Relaxed crystal structures

RbGd2CuSe4 (Cmcm), relaxed in r2SCAN:
{"group": "Cmcm", "cell": {"a": 4.161, "b": 14.357, "c": 14.43}, "sites": [["Rb", "4c", 0, 0.1087, 0.25], ["Gd", "8f", 0, 0.3656, 0.0627], ["Cu", "4c", 0, 0.8367, 0.25], ["Se", "4a", 0, 0, 0], ["Se", "4c", 0, 0.4278, 0.25], ["Se", "8f", 0, 0.2622, 0.611]]}

CaGd4O7 (C2/m), relaxed in r2SCAN:
{"group": "C2/m", "cell": {"a": 11.173, "b": 3.34, "c": 9.679, "beta": 106.39}, "sites": [["Ca", "2a", 0, 0, 0], ["Gd", "4i", 0.3048, 0, 0.1785], ["Gd", "4i", 0.1093, 0, 0.4127], ["O", "4i", 0.3381, 0, 0.951], ["O", "4i", 0.2667, 0, 0.6388], ["O", "4i", 0.0505, 0, 0.7856], ["O", "2d", 0, 0.5, 0.5]]}

SrGd2O4 (Pnma), relaxed in HSE06:
{"group": "Pnma", "cell": {"a": 10.178, "b": 3.464, "c": 12.064}, "sites": [["Sr", "4c", 0.2527, 0.25, 0.1481], ["Gd", "4c", 0.4206, 0.25, 0.3878], ["Gd", "4c", 0.424, 0.25, 0.888], ["O", "4c", 0.011, 0.25, 0.2845], ["O", "4c", 0.1282, 0.25, 0.5198], ["O", "4c", 0.213, 0.25, 0.8212], ["O", "4c", 0.4257, 0.25, 0.5785]]}
